Relaxed structures from a DFT study of these cases:
- tricarbonyl(trimethylenemethane)ruthenium adsorbed on a full inhibitor layer of (tert-butyl)(dimethylamino)dimethylsilane (bound by SiMe2(tBu)(NMe2) + H* → SiC6H15* + C2H7N; 2.1 per nm²) on amorphous SiO2 with 4.1 OH per nm²
- the reaction O-H* + Ru(tmm)(CO)3 → O-Ru(CO)3(tmm·H)* (Ru(tmm)(CO)3 = tricarbonyl(trimethylenemethane)ruthenium) at a full inhibitor layer of (tert-butyl)(dimethylamino)dimethylsilane (bound by SiMe2(tBu)(NMe2) + H* → SiC6H15* + C2H7N; 2.1 per nm²) on amorphous SiO2 with 4.1 OH per nm²
- the reaction Ru(tmm)(CO)3 → Ru(tmm)(CO)2* + CO (Ru(tmm)(CO)3 = tricarbonyl(trimethylenemethane)ruthenium) at a full inhibitor layer of (tert-butyl)(dimethylamino)dimethylsilane (bound by SiMe2(tBu)(NMe2) + H* → SiC6H15* + C2H7N; 2.1 per nm²) on amorphous SiO2 with 4.1 OH per nm²
- tricarbonyl(trimethylenemethane)ruthenium adsorbed on a full inhibitor layer of (tert-butyl)(dimethylamino)dimethylsilane (bound by SiMe2(tBu)(NMe2) + H* → SiC6H15* + C2H7N; 2.1 per nm²), less one molecule per cell, on amorphous SiO2 with 4.1 OH per nm²
- the reaction O-H* + Ru(tmm)(CO)3 → O-Ru(CO)3(tmm·H)* (Ru(tmm)(CO)3 = tricarbonyl(trimethylenemethane)ruthenium) at a full inhibitor layer of (tert-butyl)(dimethylamino)dimethylsilane (bound by SiMe2(tBu)(NMe2) + H* → SiC6H15* + C2H7N; 2.1 per nm²), less one molecule per cell, on amorphous SiO2 with 4.1 OH per nm²
- the reaction Ru(tmm)(CO)3 → Ru(tmm)(CO)2* + CO (Ru(tmm)(CO)3 = tricarbonyl(trimethylenemethane)ruthenium) at a full inhibitor layer of (tert-butyl)(dimethylamino)dimethylsilane (bound by SiMe2(tBu)(NMe2) + H* → SiC6H15* + C2H7N; 2.1 per nm²), less one molecule per cell, on amorphous SiO2 with 4.1 OH per nm²

They can include metastable forms and reference structures, such as a clean host or a free molecule. Learned potentials proposed many of the starting structures, and made any amorphous part.

A slab (C25H60O63RuSi32), relaxed in r2SCAN+rVV10 with the first 34 atoms held:
181
Lattice="12.0481 0 0 -0.1842 12.0409 0 0 0 30" pbc="T T F"
H 6.495 8.504 6
H 1.397 2.37 6.221
H 5.891 4.253 6.189
H 11.44 11.547 6.235
O 0.269 11.591 6.618
O 0.771 2.226 6.933
O 8.161 3.645 7.092
H 10.633 4.226 7.212
Si 6.606 3.958 7.436
Si 6.571 8.685 7.449
Si 0.771 0.764 7.654
O 7.192 10.182 7.744
H 2.94 4.14 7.884
Si 9.444 3.98 8.027
O 5.941 2.668 8.148
O 7.549 7.546 8.092
O 5.076 8.57 8.086
O 2.237 0.405 8.21
O 6.488 5.182 8.481
O 9.145 0.083 8.704
O 11.695 0.874 8.784
O 9.067 5.368 8.81
O 3.884 10.753 8.875
O 9.703 2.679 8.951
Si 7.654 6.183 8.968
Si 7.948 10.878 9.001
Si 3.326 0.06 9.346
Si 10.2 1.178 9.301
Si 4.285 9.267 9.312
O 8.806 9.659 9.647
O 2.968 8.441 9.835
O 6.863 11.426 10.101
O 5.329 9.28 10.562
O 2.308 11.819 10.685
Si 2.994 4.316 9.329
O 2.967 5.906 9.493
O 4.464 1.171 9.665
Si 5.345 2.53 9.651
O 4.362 3.757 9.982
O 1.781 3.604 10.138
O 7.364 6.453 10.533
Si 2.821 7.036 10.614
O 6.549 2.674 10.73
O 10.354 1.104 10.909
Si 9.215 9.519 11.216
O 1.39 6.774 11.362
O 10.678 10.119 11.473
O 11.762 3.289 11.601
O 4.126 7.042 11.596
O 9.067 3.2 11.722
Si 1.337 3.339 11.673
O 9.058 8.007 11.731
Si 7.116 11.51 11.711
Si 10.467 2.376 11.911
Si 7.606 2.508 11.937
Si 5.011 8.385 11.918
O 7.894 0.923 12.049
Si 7.744 7.08 11.974
Si 2.012 0.328 12.118
O 8.202 10.404 12.098
O 2.023 1.957 12.204
O 0.308 11.932 12.375
O 6.447 7.926 12.509
O 1.791 4.575 12.65
O 5.902 11.261 12.748
Si 11.384 10.722 12.796
Si 1.221 6.099 12.856
O 4.056 9.266 12.876
O 8.154 5.966 13.05
O 2.771 11.645 13.21
O 0.236 9.473 13.298
O 10.691 1.906 13.439
O 7.056 2.976 13.387
O 11.88 5.932 13.694
O 1.95 7.269 13.731
Si 3.393 10.316 13.906
O 10.322 11.37 13.864
H 10.229 3.938 14.178
Si 1.138 8.578 14.299
Si 5.901 11.434 14.382
Si 10.147 0.806 14.506
Si 8.743 5.64 14.529
O 9.412 4.159 14.632
O 6.043 0.967 14.689
Si 7.225 2.064 14.733
O 8.595 1.196 14.764
O 2.308 9.546 14.814
O 4.511 10.83 14.927
H 1.048 2.568 15.03
O 9.834 6.769 14.957
H 4.432 4.247 15.098
Si 11.431 6.535 15.2
O 7.08 10.678 15.152
H 1.195 11.686 15.176
O 0.097 8.011 15.39
O 7.554 5.621 15.62
H 7.275 4.71 15.813
O 10.836 0.927 15.945
H 5.509 8.407 15.917
H 3.953 1.532 16.047
O 6.91 2.96 16.044
C 0.982 2.652 16.121
C 4.579 4.533 16.146
H 9.182 8.804 16.052
H 5.085 5.499 16.154
H 9.929 10.388 16.226
H 0.379 3.539 16.337
C 1.08 11.668 16.26
H 1.997 2.813 16.48
O 11.809 5.673 16.48
O 3.005 7.501 16.545
H 0.61 10.718 16.524
H 3.586 4.661 16.579
H 6.918 7.594 16.599
C 9.195 9.708 16.662
Si 7.522 10.485 16.746
H 2.086 11.677 16.684
Si 0.231 1.073 16.75
C 6.014 8.149 16.85
C 4.414 1.677 17.025
Si 5.527 3.172 16.998
C 2.131 7.056 17.119
H 4.436 10.404 17.191
H 4.886 0.738 17.304
H 8.573 0.727 17.268
H 9.368 7.057 17.313
H 5.357 7.469 17.401
H 6.831 0.63 17.507
C 7.767 0.086 17.624
H 9.732 5.369 17.671
C 6.311 9.383 17.697
H 9.526 9.459 17.668
H 3.622 1.864 17.753
H 11.185 8.557 17.852
H 8.22 3.917 18.039
C 9.577 6.354 18.11
C 5 10.087 18.068
Ru 0.814 6.252 18.246
H 6.381 5.753 18.338
H 9.954 11.786 18.38
H 10.223 2.334 18.51
C 1.778 4.62 18.481
C 11.928 0.98 18.607
H 4.366 9.392 18.635
H 11.434 10.863 18.627
C 6.166 3.619 18.747
C 11.474 7.95 18.697
H 5.172 10.957 18.71
H 7.722 11.963 18.696
H 7.938 2.353 18.791
C 7.681 3.41 18.839
H 8.704 6.294 18.765
H 7.902 8.383 18.834
H 11.745 3.134 18.879
O 2.462 3.792 18.873
C 10.743 6.758 18.95
C 10.904 11.776 18.907
C 5.866 5.095 19.04
H 4.797 5.324 18.983
C 6.985 8.947 19.008
C 11.164 2.227 19.053
H 1.526 11.953 19.133
H 1.882 1.664 19.214
C 1.193 0.841 19.388
H -0.119 8.492 19.519
H 6.302 8.299 19.572
H 5.707 1.68 19.653
C 1.77 6.883 19.709
H 7.228 9.799 19.65
C 5.511 2.742 19.824
H 8.047 3.8 19.797
H 4.431 2.879 19.878
H 10.76 4.847 19.901
C 11.246 5.813 19.856
H 10.695 11.719 19.983
H 10.929 2.177 20.125
H 6.204 5.352 20.051
H 0.981 0.814 20.464
O 2.383 7.293 20.584
H 5.927 3 20.804
H 11.761 6.116 20.76

A slab (C25H60O63RuSi32), relaxed in r2SCAN+rVV10 with the first 34 atoms held:
181
Lattice="12.0481 0 0 -0.1842 12.0409 0 0 0 30" pbc="T T F"
H 6.495 8.504 6
H 1.397 2.37 6.221
H 5.891 4.253 6.189
H 11.44 11.547 6.235
O 0.269 11.591 6.618
O 0.771 2.226 6.933
O 8.161 3.645 7.092
H 10.633 4.226 7.212
Si 6.606 3.958 7.436
Si 6.571 8.685 7.449
Si 0.771 0.764 7.654
O 7.192 10.182 7.744
H 2.94 4.14 7.884
Si 9.444 3.98 8.027
O 5.941 2.668 8.148
O 7.549 7.546 8.092
O 5.076 8.57 8.086
O 2.237 0.405 8.21
O 6.488 5.182 8.481
O 9.145 0.083 8.704
O 11.695 0.874 8.784
O 9.067 5.368 8.81
O 3.884 10.753 8.875
O 9.703 2.679 8.951
Si 7.654 6.183 8.968
Si 7.948 10.878 9.001
Si 3.326 0.06 9.346
Si 10.2 1.178 9.301
Si 4.285 9.267 9.312
O 8.806 9.659 9.647
O 2.968 8.441 9.835
O 6.863 11.426 10.101
O 5.329 9.28 10.562
O 2.308 11.819 10.685
Si 3.008 4.312 9.332
O 2.99 5.905 9.496
O 4.469 1.169 9.667
Si 5.358 2.525 9.662
O 4.378 3.756 9.983
O 1.801 3.606 10.151
O 7.286 6.456 10.51
Si 2.822 7.034 10.611
O 6.543 2.663 10.773
O 10.356 1.105 10.906
Si 9.229 9.488 11.203
O 1.389 6.767 11.35
O 10.714 10.021 11.468
O 11.756 3.294 11.574
O 4.117 7.058 11.609
Si 1.325 3.336 11.677
O 9.023 7.969 11.685
Si 7.133 11.483 11.722
O 9.073 3.188 11.751
Si 10.48 2.37 11.925
Si 7.683 7.091 11.926
Si 4.981 8.412 11.923
O 7.917 0.892 12.039
Si 7.625 2.474 11.964
Si 2.005 0.318 12.119
O 8.233 10.383 12.091
O 1.992 1.946 12.212
O 0.317 11.866 12.346
O 6.426 7.969 12.517
O 1.763 4.572 12.664
Si 1.217 6.102 12.847
Si 11.426 10.64 12.781
O 5.97 11.226 12.824
O 4.041 9.292 12.89
O 8.022 5.963 13.02
O 2.764 11.65 13.222
O 0.283 9.403 13.3
O 10.749 1.848 13.421
O 7.141 2.875 13.46
O 11.847 5.992 13.65
O 1.987 7.256 13.711
Si 3.387 10.337 13.94
O 10.371 11.271 13.852
Si 1.192 8.549 14.327
Si 10.288 0.722 14.491
Si 5.95 11.351 14.47
H 5.681 4.607 14.639
Si 8.422 6.237 14.573
O 9.766 7.146 14.63
O 6.165 0.877 14.839
O 8.73 1.074 14.774
Si 7.368 1.939 14.787
H 6.765 7.71 14.834
O 2.326 9.54 14.863
Si 11.259 6.695 15.027
O 4.504 10.843 14.957
H 1.176 2.857 15.192
O 8.843 4.883 15.347
O 7.211 7.006 15.316
O 7.039 10.485 15.267
H 2.044 0.065 15.436
H 4.094 4.383 15.358
O 0.159 7.952 15.418
H 8.202 4.205 15.648
C 5.125 4.673 15.577
O 11.069 0.83 15.871
H 5.131 5.716 15.885
O 7.248 2.893 16.091
C 2.262 5.93 16.094
H 9.628 9.615 16.122
H 4.19 1.755 16.295
C 0.948 2.867 16.263
H 0.224 3.663 16.436
H 10.425 5.22 16.404
O 11.203 5.806 16.41
H 4.729 8.809 16.405
C 1.487 11.977 16.453
O 2.971 6.658 16.584
H 1.128 10.956 16.566
Si 0.359 1.189 16.794
H 1.864 3.145 16.785
Si 5.85 3.51 16.845
H 8.753 8.252 16.817
C 8.966 9.313 16.938
Si 7.429 10.348 16.906
H 2.522 0.058 17.126
H 5.874 7.648 17.096
H 8.855 0.449 17.17
C 4.618 2.17 17.209
C 5.235 8.499 17.322
H 4.543 11.186 17.439
H 7.133 0.678 17.471
H 7.229 6.105 17.552
C 7.786 12.035 17.608
H 5.023 1.349 17.797
H 3.804 2.617 17.79
H 8.455 4.874 17.878
H 9.506 9.446 17.874
H 4.457 8.161 18.014
C 6.009 9.647 17.965
O 1.484 8.936 18.078
H 9.936 2.022 18.17
C 7.53 5.321 18.249
C 0.84 7.991 18.217
H 10.321 11.466 18.225
C 5.001 10.746 18.327
C 6.439 4.274 18.464
H 4.77 5.701 18.521
C 11.869 1.093 18.595
H 11.183 3.158 18.695
H 7.956 11.947 18.685
C 10.79 2.149 18.84
C 1.282 5.268 18.809
Ru 11.911 6.479 18.765
H -0.13 10.972 18.789
H 7.842 2.659 18.936
H 4.191 10.312 18.925
H 5.458 11.543 18.919
C 11.14 11.732 18.891
O 2.154 4.545 19.033
H 9.212 7.318 19.09
H 7.289 8.27 19.086
C 5.247 4.947 19.152
H 7.751 5.795 19.211
H 1.477 2.326 19.335
C 6.643 9.13 19.266
H 1.789 0.586 19.399
C 6.989 3.174 19.383
H 4.488 4.224 19.446
C 1.019 1.354 19.515
H 6.23 2.427 19.627
C 10.129 7.572 19.603
H 9.688 4.879 19.684
H 10.295 8.625 19.799
H 7.235 9.894 19.781
H 10.412 2.088 19.869
H 10.763 11.688 19.921
H 5.853 8.81 19.956
C 10.603 5.239 20.133
H 5.59 5.455 20.062
H 7.327 3.619 20.327
C 10.74 6.616 20.46
H 0.694 1.332 20.563
H 11.16 4.516 20.716
C 0.04 6.975 20.832
H 0.265 8.02 21.014
H 0.623 6.269 21.411

A slab (C24H60O62RuSi32), relaxed in r2SCAN+rVV10 with the first 34 atoms held:
179
Lattice="12.0481 0 0 -0.1842 12.0409 0 0 0 30" pbc="T T F"
H 6.495 8.504 6
H 1.397 2.37 6.221
H 5.891 4.253 6.189
H 11.44 11.547 6.235
O 0.269 11.591 6.618
O 0.771 2.226 6.933
O 8.161 3.645 7.092
H 10.633 4.226 7.212
Si 6.606 3.958 7.436
Si 6.571 8.685 7.449
Si 0.771 0.764 7.654
O 7.192 10.182 7.744
H 2.94 4.14 7.884
Si 9.444 3.98 8.027
O 5.941 2.668 8.148
O 7.549 7.546 8.092
O 5.076 8.57 8.086
O 2.237 0.405 8.21
O 6.488 5.182 8.481
O 9.145 0.083 8.704
O 11.695 0.874 8.784
O 9.067 5.368 8.81
O 3.884 10.753 8.875
O 9.703 2.679 8.951
Si 7.654 6.183 8.968
Si 7.948 10.878 9.001
Si 3.326 0.06 9.346
Si 10.2 1.178 9.301
Si 4.285 9.267 9.312
O 8.806 9.659 9.647
O 2.968 8.441 9.835
O 6.863 11.426 10.101
O 5.329 9.28 10.562
O 2.308 11.819 10.685
Si 3.002 4.31 9.334
O 2.974 5.901 9.509
O 4.468 1.169 9.665
Si 5.357 2.524 9.663
O 4.374 3.756 9.982
O 1.793 3.601 10.151
O 7.283 6.464 10.508
Si 2.827 7.039 10.617
O 6.533 2.654 10.787
O 10.352 1.104 10.903
Si 9.231 9.481 11.2
O 1.404 6.8 11.379
O 10.722 10.007 11.441
O 11.747 3.296 11.581
O 4.125 7.058 11.609
Si 1.316 3.336 11.678
O 9.024 7.964 11.691
Si 7.136 11.477 11.723
O 9.059 3.187 11.751
Si 10.468 2.371 11.919
Si 7.685 7.085 11.928
Si 4.985 8.413 11.926
Si 7.616 2.466 11.978
Si 2.004 0.321 12.118
O 7.919 0.884 12.051
O 8.236 10.376 12.087
O 1.988 1.949 12.213
O 0.314 11.871 12.34
O 6.425 7.957 12.529
O 1.757 4.576 12.661
Si 11.436 10.626 12.753
O 5.975 11.216 12.827
Si 1.226 6.108 12.858
O 4.033 9.289 12.888
O 8.026 5.935 12.999
O 0.327 9.397 13.239
O 2.768 11.66 13.222
O 10.727 1.834 13.408
O 7.138 2.856 13.48
O 11.832 6.014 13.619
O 1.993 7.22 13.78
O 10.351 11.241 13.806
Si 3.385 10.343 13.936
Si 1.198 8.553 14.315
Si 10.287 0.688 14.463
Si 5.963 11.325 14.475
Si 8.441 6.13 14.558
O 9.734 7.109 14.641
O 8.75 1.08 14.824
Si 7.37 1.932 14.816
O 6.189 0.845 14.867
H 5.449 4.745 14.879
H 6.624 7.384 14.862
O 2.313 9.56 14.86
Si 11.25 6.719 14.994
O 4.51 10.831 14.954
H 1.703 2.881 15.159
H 0.013 3.368 15.252
O 8.942 4.767 15.27
O 7.044 10.437 15.258
O 7.201 6.791 15.355
O 0.102 8.011 15.369
H 2.376 0.298 15.542
H 8.288 4.142 15.649
H 3.953 4.336 15.723
O 11.158 0.747 15.793
C 0.853 2.987 15.839
C 4.978 4.688 15.862
O 7.222 2.905 16.104
H 9.63 9.517 16.149
H 4.925 5.698 16.265
H 4.78 8.673 16.255
H 4.332 1.654 16.447
H 10.632 5.153 16.425
O 11.321 5.833 16.376
C 1.827 0.146 16.472
H 1.297 11.156 16.508
Si 0.424 1.342 16.616
H 1.113 3.747 16.574
H 8.776 8.147 16.862
Si 7.407 10.232 16.893
Si 5.878 3.492 16.982
H 5.866 7.502 17.027
C 8.957 9.216 16.957
H 8.873 0.277 17.211
C 5.216 8.355 17.205
H 2.539 0.273 17.289
C 4.702 2.109 17.367
H 4.504 11.047 17.423
H 7.157 0.574 17.495
H 7.479 5.973 17.632
C 7.78 11.897 17.639
H 9.877 2.019 17.795
H 4.386 8.019 17.84
H 3.844 2.544 17.889
H 8.628 4.646 17.873
O 1.604 9.17 17.857
H 9.474 9.391 17.902
C 5.97 9.488 17.905
H 5.112 1.318 17.993
C 1.055 8.166 17.986
H 10.949 3.384 18.147
O 2.751 4.936 18.117
C 1.766 5.528 18.225
H 10.593 11.61 18.23
C 7.766 5.161 18.304
C 4.962 10.577 18.295
C 11.896 1.446 18.403
C 10.678 2.369 18.449
Ru 0.245 6.569 18.537
C 6.611 4.195 18.58
H 7.939 11.794 18.716
H 5.141 5.801 18.831
C 11.518 0.037 18.881
H 7.884 2.442 18.911
H 4.151 10.13 18.882
H 0.16 11.423 18.917
H 5.424 11.354 18.909
H 1.253 3.006 19.023
H 7.264 8.089 18.992
H 9.604 7.301 19.184
C 6.592 8.925 19.195
H 1.837 1.361 19.307
C 0.949 1.999 19.312
H 8.088 5.608 19.251
C 7.138 3.037 19.439
C 5.536 4.942 19.376
H 10.273 2.432 19.466
H 4.696 4.296 19.637
H 10.182 4.912 19.618
C 10.567 7.573 19.598
H 6.334 2.369 19.758
H 10.726 8.626 19.798
H 7.153 9.682 19.751
H 11.094 0.085 19.891
H 5.797 8.557 19.855
C 11.142 5.247 19.984
H 0.59 2.048 20.347
H 7.612 3.437 20.344
H 5.974 5.313 20.31
C 11.296 6.612 20.35
H 11.753 4.5 20.475
C 0.62 6.99 20.598
H 0.841 8.031 20.806
H 1.272 6.273 21.083

A slab (C19H46O63RuSi31), relaxed in r2SCAN+rVV10 with the first 34 atoms held:
160
Lattice="12.0481 0 0 -0.1842 12.0409 0 0 0 27.5" pbc="T T F"
H 6.495 8.504 6
H 1.397 2.37 6.221
H 5.891 4.253 6.189
H 11.44 11.547 6.235
O 0.269 11.591 6.618
O 0.771 2.226 6.933
O 8.161 3.645 7.092
H 10.633 4.226 7.212
Si 6.606 3.958 7.436
Si 6.571 8.685 7.449
Si 0.771 0.764 7.654
O 7.192 10.182 7.743
H 2.94 4.14 7.884
Si 9.444 3.98 8.027
O 5.941 2.668 8.148
O 7.549 7.546 8.092
O 5.076 8.57 8.086
O 2.237 0.405 8.21
O 6.488 5.182 8.481
O 9.145 0.083 8.704
O 11.695 0.874 8.784
O 9.067 5.368 8.81
O 3.884 10.753 8.875
O 9.703 2.679 8.951
Si 7.654 6.183 8.968
Si 7.948 10.878 9
Si 3.326 0.06 9.347
Si 10.2 1.178 9.301
Si 4.285 9.267 9.312
O 8.806 9.659 9.647
O 2.968 8.441 9.835
O 6.863 11.426 10.101
O 5.329 9.28 10.562
O 2.308 11.819 10.685
Si 3.017 4.296 9.33
O 3.031 5.893 9.447
O 4.473 1.161 9.661
Si 5.366 2.513 9.669
O 4.384 3.743 9.991
O 1.806 3.606 10.159
O 7.296 6.442 10.519
Si 2.858 7.016 10.564
O 6.528 2.612 10.813
O 10.328 1.086 10.906
Si 9.194 9.472 11.217
O 1.413 6.779 11.257
O 11.728 3.25 11.546
O 10.666 10.021 11.516
O 4.142 7.023 11.57
Si 1.294 3.315 11.672
O 8.995 7.957 11.712
Si 7.096 11.477 11.704
O 9.036 3.164 11.784
Si 10.448 2.348 11.929
Si 4.962 8.396 11.909
Si 7.601 2.431 12.019
Si 7.648 7.079 11.951
Si 2.001 0.287 12.137
O 7.925 0.85 12.092
O 8.171 10.354 12.107
O 1.968 1.923 12.214
O 0.311 11.829 12.368
O 6.406 7.992 12.504
O 1.667 4.579 12.648
Si 1.152 6.131 12.727
O 5.84 11.261 12.699
O 3.956 9.246 12.842
Si 11.403 10.62 12.824
O 7.921 5.976 13.086
O 11.677 6.198 13.278
O 2.738 11.612 13.273
O 10.714 1.838 13.428
O 0.235 9.376 13.358
O 7.119 2.781 13.532
O 1.934 7.183 13.702
Si 3.352 10.259 13.948
O 10.346 11.268 13.899
Si 5.946 11.219 14.345
Si 1.14 8.464 14.351
Si 10.317 0.735 14.543
H 7.993 10.294 14.475
Si 8.265 6.261 14.66
O 9.648 7.12 14.687
Si 11.171 6.597 14.799
O 6.24 0.687 14.872
O 8.771 1.058 14.922
Si 7.355 1.846 14.86
H 1.821 2.119 14.907
O 2.279 9.475 14.882
O 7.112 10.215 14.861
O 4.556 10.667 14.932
H 4.483 4.054 15.227
H 6.959 8.001 15.256
O 8.608 4.877 15.416
O 7.07 7.052 15.402
O 0.086 7.791 15.382
H 0.823 3.43 15.557
H 7.945 4.231 15.724
C 1.429 2.562 15.827
O 11.307 5.329 15.784
O 11.195 0.867 15.859
H 10.476 4.84 15.888
H 5.381 5.336 16.047
O 7.111 2.777 16.157
C 4.797 4.426 16.207
H 1.705 11.44 16.223
H 2.285 2.92 16.403
H 4.233 1.271 16.461
Si 0.444 1.319 16.797
H 3.893 4.709 16.751
Si 5.757 3.123 17.125
H 10.536 10.099 17.058
C 1.246 11.82 17.137
H 8.916 10.961 17.192
C 4.749 1.579 17.371
C 9.505 10.073 17.391
H 10.06 2.913 17.471
C 8.839 8.813 17.481
H 0.622 11.022 17.547
H 10.701 7.707 17.599
H 5.362 0.74 17.706
H 11.396 4.058 17.717
H 2.053 12.004 17.849
C 9.663 7.723 17.904
H 6.913 9.725 17.872
H 8.32 4.539 18.036
H 6.986 5.694 17.959
H 3.992 1.764 18.139
C 10.873 3.203 18.147
H 9.203 6.761 18.09
C 7.536 8.861 18.069
H 7.016 7.932 18.259
C 11.828 2.037 18.413
H 10.236 0.555 18.604
C 7.421 4.882 18.55
H 1.511 3.335 18.762
C 6.428 3.737 18.771
H 7.944 2.162 18.914
H 10.413 3.531 19.087
C 11.075 0.948 19.183
H 4.761 5.107 19.154
C 0.955 2.537 19.264
H 11.723 0.109 19.443
H 1.654 1.733 19.509
C 7.132 2.591 19.508
H 7.731 5.298 19.516
Ru 9.232 9.253 19.477
C 5.257 4.252 19.621
H 6.441 1.786 19.766
H 4.503 3.48 19.8
H 10.67 1.358 20.115
C 11.039 9.464 20.064
H 0.585 2.944 20.211
C 8.502 10.814 20.307
H 7.57 2.956 20.443
O 0.09 9.574 20.365
H 5.626 4.579 20.598
C 8.69 8.029 20.837
O 8.033 11.747 20.777
O 8.347 7.267 21.619

A slab (C19H46O63RuSi31), relaxed in r2SCAN+rVV10 with the first 34 atoms held:
160
Lattice="12.0481 0 0 -0.1842 12.0409 0 0 0 27.5" pbc="T T F"
H 6.495 8.504 6
H 1.397 2.37 6.221
H 5.891 4.253 6.189
H 11.44 11.547 6.235
O 0.269 11.591 6.618
O 0.771 2.226 6.933
O 8.161 3.645 7.092
H 10.633 4.226 7.212
Si 6.606 3.958 7.436
Si 6.571 8.685 7.449
Si 0.771 0.764 7.654
O 7.192 10.182 7.743
H 2.94 4.14 7.884
Si 9.444 3.98 8.027
O 5.941 2.668 8.148
O 7.549 7.546 8.092
O 5.076 8.57 8.086
O 2.237 0.405 8.21
O 6.488 5.182 8.481
O 9.145 0.083 8.704
O 11.695 0.874 8.784
O 9.067 5.368 8.81
O 3.884 10.753 8.875
O 9.703 2.679 8.951
Si 7.654 6.183 8.968
Si 7.948 10.878 9
Si 3.326 0.06 9.347
Si 10.2 1.178 9.301
Si 4.285 9.267 9.312
O 8.806 9.659 9.647
O 2.968 8.441 9.835
O 6.863 11.426 10.101
O 5.329 9.28 10.562
O 2.308 11.819 10.685
Si 3.016 4.296 9.332
O 3.016 5.892 9.456
O 4.472 1.163 9.66
Si 5.366 2.513 9.669
O 4.388 3.747 9.989
O 1.811 3.593 10.161
O 7.303 6.435 10.524
Si 2.85 7.018 10.572
O 6.529 2.608 10.813
O 10.335 1.091 10.905
Si 9.201 9.47 11.214
O 1.41 6.781 11.277
O 10.677 10.01 11.508
O 11.733 3.26 11.55
O 4.14 7.024 11.571
Si 1.301 3.314 11.677
O 8.999 7.958 11.709
Si 7.102 11.481 11.7
O 9.038 3.168 11.781
Si 10.453 2.355 11.925
Si 4.963 8.396 11.909
Si 7.605 2.431 12.016
Si 7.652 7.081 11.954
Si 2.007 0.283 12.142
O 7.938 0.85 12.089
O 8.175 10.354 12.103
O 1.964 1.919 12.222
O 0.323 11.81 12.383
O 6.408 7.995 12.5
O 1.689 4.577 12.649
O 5.841 11.274 12.69
Si 1.168 6.127 12.751
O 3.965 9.249 12.846
Si 11.404 10.605 12.825
O 7.931 6.002 13.111
O 11.706 6.164 13.341
O 2.759 11.618 13.273
O 10.716 1.837 13.421
O 0.221 9.36 13.379
O 7.121 2.776 13.528
O 1.953 7.192 13.71
O 10.318 11.26 13.866
Si 3.362 10.262 13.953
H 7.973 10.245 14.315
Si 5.959 11.218 14.332
Si 1.152 8.464 14.37
Si 10.315 0.723 14.522
Si 8.284 6.319 14.678
O 9.684 7.145 14.703
O 7.141 10.208 14.805
O 6.258 0.679 14.881
O 8.784 1.081 14.935
Si 7.359 1.852 14.865
Si 11.195 6.597 14.854
O 2.282 9.492 14.884
O 4.574 10.667 14.934
H 1.816 2.274 15
H 4.59 4.172 15.033
H 6.982 8.095 15.173
O 7.119 7.166 15.407
O 0.124 7.785 15.417
O 8.587 4.94 15.46
H 0.645 3.461 15.601
H 7.923 4.275 15.716
O 11.229 0.806 15.815
C 1.328 2.663 15.899
O 11.281 5.347 15.867
H 5.465 5.457 15.877
C 4.856 4.562 16.021
H 10.428 4.897 15.979
O 7.093 2.799 16.146
H 1.951 11.655 16.203
H 4.159 1.431 16.311
H 2.104 3.112 16.521
H 3.927 4.881 16.502
Si 0.428 1.302 16.791
Si 5.707 3.247 17.022
O 4.597 7.932 17.098
C 1.335 11.863 17.079
C 4.594 1.775 17.25
H 6.13 11.259 17.236
H 0.747 10.966 17.287
H 9.947 2.747 17.442
H 7.944 11.22 17.527
H 5.125 0.94 17.706
H 11.238 3.912 17.806
O 9.207 7.783 17.844
C 5.403 8.339 17.801
H 3.773 2.049 17.919
H 7.009 5.785 17.927
C 6.946 11.052 17.915
H 2.017 12.02 17.917
H 8.284 4.569 18.05
C 10.722 3.022 18.167
C 8.253 8.249 18.269
H 10.142 0.341 18.361
C 11.698 1.867 18.415
C 7.378 4.947 18.526
C 6.317 3.856 18.695
H 7.727 2.196 18.941
C 10.929 0.694 19.034
H 1.301 3.185 18.981
H 4.708 5.317 18.965
Ru 6.698 9.106 18.989
H 10.213 3.289 19.1
H 4.553 10.984 19.086
C 6.706 11.158 19.32
H 11.398 11.889 19.266
C 0.743 2.335 19.382
C 6.914 2.684 19.486
C 5.123 4.437 19.465
H 7.665 5.342 19.507
H 1.455 1.539 19.616
H 4.317 3.709 19.594
H 6.164 1.925 19.718
C 5.393 10.768 19.736
H 8.791 10.855 19.837
H 10.448 1.009 19.967
C 7.77 10.693 20.155
H 0.295 2.659 20.329
H 7.323 3.046 20.436
H 5.442 4.75 20.465
C 6.429 7.909 20.452
H 5.175 10.715 20.796
H 7.606 10.635 21.224
O 6.277 7.235 21.366
